Relaxed structures: I-42d MgGeAs2(001) on R-3m NiCl2(0001)

3 cells of MgGeAs2(001) on 10 of NiCl2(0001), with [010] along [01-10]; the film is strained by +0.4% and −3.4% in the plane and +2.1% along its normal. The learned potential PET-MAD placed the film on the substrate, for up to three pairs of terminations. DFT then relaxed up to 6 Å on each side of the interface, with the rest of the substrate held and the rest of the film rigid, and the same atoms of each slab alone.

The interface (48 As, 80 Cl, 24 Ge, 24 Mg and 40 Ni atoms), relaxed in r2SCAN+rVV10:
216
Lattice="0 5.9685 0 -17.2296 0 0 0 0 60.48" pbc="T T F"
Cl -13.784 1.99 7.85
Cl -10.338 1.99 7.85
Cl -6.892 1.99 7.85
Cl -3.446 1.99 7.85
Cl 0 1.99 7.85
Cl -15.507 4.974 7.85
Cl -12.061 4.974 7.85
Cl -8.615 4.974 7.85
Cl -5.169 4.974 7.85
Cl -1.723 4.974 7.85
Ni -13.784 0 9.169
Ni -10.338 0 9.169
Ni -6.892 0 9.169
Ni -3.446 0 9.169
Ni 0 0 9.169
Ni -15.507 2.984 9.169
Ni -12.061 2.984 9.169
Ni -8.615 2.984 9.169
Ni -5.169 2.984 9.169
Ni -1.723 2.984 9.169
Cl -15.507 0.995 10.488
Cl -12.061 0.995 10.488
Cl -8.615 0.995 10.488
Cl -5.169 0.995 10.488
Cl -1.723 0.995 10.488
Cl -13.784 3.979 10.488
Cl -10.338 3.979 10.488
Cl -6.892 3.979 10.488
Cl -3.446 3.979 10.488
Cl 0 3.979 10.488
Cl -13.784 0 13.549
Cl -10.338 0 13.549
Cl -6.892 0 13.549
Cl -3.446 0 13.549
Cl 0 0 13.549
Cl -15.507 2.984 13.549
Cl -12.061 2.984 13.549
Cl -8.615 2.984 13.549
Cl -5.169 2.984 13.549
Cl -1.723 2.984 13.549
Ni -15.507 0.995 14.867
Ni -12.061 0.995 14.867
Ni -8.615 0.995 14.867
Ni -5.169 0.995 14.867
Ni -1.723 0.995 14.867
Ni -13.784 3.979 14.867
Ni -10.338 3.979 14.867
Ni -6.892 3.979 14.867
Ni -3.446 3.979 14.867
Ni 0 3.979 14.867
Cl -13.784 1.99 16.186
Cl -10.338 1.99 16.186
Cl -6.892 1.99 16.186
Cl -3.446 1.99 16.186
Cl 0 1.99 16.186
Cl -15.507 4.974 16.186
Cl -12.061 4.974 16.186
Cl -8.615 4.974 16.186
Cl -5.169 4.974 16.186
Cl -1.723 4.974 16.186
Cl -15.507 0.995 19.247
Cl -12.061 0.995 19.247
Cl -8.615 0.995 19.247
Cl -5.169 0.995 19.247
Cl -1.723 0.995 19.247
Cl -13.784 3.979 19.247
Cl -10.338 3.979 19.247
Cl -6.892 3.979 19.247
Cl -3.446 3.979 19.247
Cl 0 3.979 19.247
Ni -13.784 1.99 20.566
Ni -10.338 1.99 20.566
Ni -6.892 1.99 20.566
Ni -3.446 1.99 20.566
Ni 0 1.99 20.566
Ni -15.507 4.974 20.566
Ni -12.061 4.974 20.566
Ni -8.615 4.974 20.566
Ni -5.169 4.974 20.566
Ni -1.723 4.974 20.566
Cl -13.784 0 21.885
Cl -10.338 0 21.885
Cl -6.892 0 21.885
Cl -3.446 0 21.885
Cl 0 0 21.885
Cl -15.507 2.984 21.885
Cl -12.061 2.984 21.885
Cl -8.615 2.984 21.885
Cl -5.169 2.984 21.885
Cl -1.723 2.984 21.885
Cl -3.466 1.991 24.934
Cl -17.215 2.037 24.965
Cl -13.771 1.968 24.963
Cl -10.338 1.989 24.958
Cl -6.894 1.98 24.952
Cl -15.517 4.969 25.004
Cl -12.063 4.963 24.966
Cl -8.616 4.967 24.957
Cl -5.171 4.971 24.957
Cl -1.716 4.979 24.982
Ni -1.756 2.984 26.247
Ni -3.46 0.009 26.265
Ni 0.002 0.045 26.269
Ni -15.47 2.966 26.286
Ni -12.058 2.975 26.281
Ni -8.616 2.982 26.265
Ni -5.176 2.976 26.262
Ni -13.777 5.959 26.298
Ni -10.342 5.965 26.267
Ni -6.892 5.963 26.272
Cl -15.515 0.994 27.637
Cl -12.043 0.985 27.615
Cl -8.62 0.994 27.595
Cl -5.169 0.995 27.613
Cl -1.733 1.031 27.569
Cl -13.769 3.965 27.62
Cl -10.329 3.98 27.634
Cl -6.891 3.961 27.598
Cl -3.468 3.981 27.629
Cl -0.024 3.974 27.7
Mg -0.275 4.184 30.231
As -7.442 5.921 30.592
As -2.342 5.813 30.662
Ge -13.648 0.828 30.952
As -15.098 4.785 30.979
Ge -1.476 1.971 31.446
Mg -4.716 4.546 31.369
Mg -9.807 5.031 31.528
Ge -6.904 2.133 31.597
As -14.626 2.985 32.487
As -0.783 5.658 32.609
As -12.075 5.882 32.601
As -8.997 2.859 32.697
As -3.31 2.855 32.776
As -6.461 5.767 32.84
Mg -16.425 1.575 33.848
Mg -10.728 1.504 34.106
Mg -4.952 1.486 34.143
Ge -13.431 4.451 34.065
Ge -2.159 4.414 34.238
Ge -7.921 4.377 34.264
As -15.028 5.829 35.407
As -0.625 3.054 35.528
As -12.131 3.086 35.578
As -6.391 3.078 35.586
As -9.311 5.823 35.577
As -3.569 5.806 35.591
Mg -13.579 1.458 36.949
Mg -7.835 1.458 36.949
Mg -2.092 1.458 36.949
Ge -16.454 4.441 36.973
Ge -10.711 4.441 36.973
Ge -4.968 4.441 36.973
As -15.135 2.953 38.375
As -9.391 2.953 38.375
As -3.648 2.953 38.375
As -12.02 5.937 38.378
As -6.276 5.937 38.378
As -0.533 5.937 38.378
Ge -16.449 1.464 39.781
Ge -10.706 1.464 39.781
Ge -4.963 1.464 39.781
Mg -13.578 4.444 39.804
Mg -7.835 4.444 39.804
Mg -2.092 4.444 39.804
As -15.017 0.118 41.201
As -9.274 0.118 41.201
As -3.531 0.118 41.201
As -12.146 2.797 41.205
As -6.402 2.797 41.205
As -0.659 2.797 41.205
Ge -13.582 1.456 42.625
Ge -7.839 1.456 42.625
Ge -2.096 1.456 42.625
Mg -16.45 4.442 42.601
Mg -10.707 4.442 42.601
Mg -4.964 4.442 42.601
As -14.891 2.953 44.03
As -9.148 2.953 44.03
As -3.405 2.953 44.03
As -12.263 5.937 44.027
As -6.52 5.937 44.027
As -0.777 5.937 44.027
Ge -13.578 4.448 45.433
Ge -7.835 4.448 45.433
Ge -2.091 4.448 45.433
Mg -16.45 1.459 45.456
Mg -10.706 1.459 45.456
Mg -4.963 1.459 45.456
As -12.145 3.102 46.853
As -6.402 3.102 46.853
As -0.659 3.102 46.853
As -15.017 5.781 46.857
As -9.274 5.781 46.857
As -3.531 5.781 46.857
Mg -13.624 1.46 48.295
Mg -7.881 1.46 48.295
Mg -2.138 1.46 48.295
Ge -16.436 4.449 48.251
Ge -10.693 4.449 48.251
Ge -4.949 4.449 48.251
As -12.019 5.89 49.69
As -6.276 5.89 49.69
As -0.533 5.89 49.69
As -15.109 3.05 49.764
As -9.365 3.05 49.764
As -3.622 3.05 49.764
Ge -16.857 1.801 50.876
Ge -11.113 1.801 50.876
Ge -5.37 1.801 50.876
Mg -13.244 4.232 51.277
Mg -7.501 4.232 51.277
Mg -1.758 4.232 51.277
As -12.515 2.167 52.618
As -6.772 2.167 52.618
As -1.029 2.167 52.618

The strained slab of I-42d MgGeAs2(001) alone (48 As, 24 Ge and 24 Mg atoms), relaxed in r2SCAN+rVV10:
96
Lattice="0 5.9685 0 -17.2296 0 0 0 0 35.84" pbc="T T F"
As -14.608 4.597 6.859
As -2.09 5.835 6.933
As -7.542 5.904 6.869
Ge -13.496 0.832 7.242
Mg -17.053 4.165 7.249
Mg -4.394 4.784 7.832
Ge -1.406 1.996 7.881
Ge -6.934 2.084 7.946
Mg -9.826 5.001 7.954
As -14.559 2.92 8.692
As -12.061 5.869 8.982
As -9.017 2.801 9.069
As -3.307 2.844 9.127
As -6.483 5.674 9.06
As -0.77 5.74 9.086
Mg -16.318 1.65 10.199
Mg -5.044 1.469 10.394
Ge -13.451 4.405 10.354
Mg -10.745 1.48 10.497
Ge -7.914 4.33 10.589
Ge -2.167 4.404 10.611
As -15.014 5.809 11.731
As -12.142 3.094 11.921
As -6.372 3.067 11.918
As -0.609 3.054 11.866
As -9.274 5.805 11.911
As -3.6 5.835 11.894
Mg -13.565 1.454 13.279
Mg -7.822 1.454 13.279
Mg -2.078 1.454 13.279
Ge -16.44 4.437 13.303
Ge -10.697 4.437 13.303
Ge -4.954 4.437 13.303
As -15.121 2.949 14.705
As -9.377 2.949 14.705
As -3.634 2.949 14.705
As -12.006 5.933 14.708
As -6.262 5.933 14.708
As -0.519 5.933 14.708
Ge -16.436 1.46 16.11
Ge -10.692 1.46 16.11
Ge -4.949 1.46 16.11
Mg -13.564 4.44 16.134
Mg -7.821 4.44 16.134
Mg -2.078 4.44 16.134
As -15.003 0.114 17.531
As -9.26 0.114 17.531
As -3.517 0.114 17.531
As -12.132 2.793 17.535
As -6.389 2.793 17.535
As -0.645 2.793 17.535
Mg -16.436 4.439 18.931
Mg -10.693 4.439 18.931
Mg -4.95 4.439 18.931
Ge -13.569 1.453 18.955
Ge -7.825 1.453 18.955
Ge -2.082 1.453 18.955
As -14.877 2.949 20.36
As -9.134 2.949 20.36
As -3.391 2.949 20.36
As -12.249 5.933 20.357
As -6.506 5.933 20.357
As -0.763 5.933 20.357
Mg -16.436 1.456 21.786
Mg -10.693 1.456 21.786
Mg -4.949 1.456 21.786
Ge -13.564 4.444 21.762
Ge -7.821 4.444 21.762
Ge -2.078 4.444 21.762
As -12.132 3.099 23.183
As -6.388 3.099 23.183
As -0.645 3.099 23.183
As -15.004 5.777 23.187
As -9.26 5.777 23.187
As -3.517 5.777 23.187
Mg -13.61 1.457 24.625
Mg -7.867 1.457 24.625
Mg -2.124 1.457 24.625
Ge -16.422 4.445 24.581
Ge -10.679 4.445 24.581
Ge -4.936 4.445 24.581
As -12.005 5.886 26.02
As -6.262 5.886 26.02
As -0.519 5.886 26.02
As -15.095 3.046 26.094
As -9.351 3.046 26.094
As -3.608 3.046 26.094
Ge -16.843 1.797 27.206
Ge -11.1 1.797 27.206
Ge -5.356 1.797 27.206
Mg -13.23 4.229 27.607
Mg -7.487 4.229 27.607
Mg -1.744 4.229 27.607
As -12.501 2.163 28.948
As -6.758 2.163 28.948
As -1.015 2.163 28.948
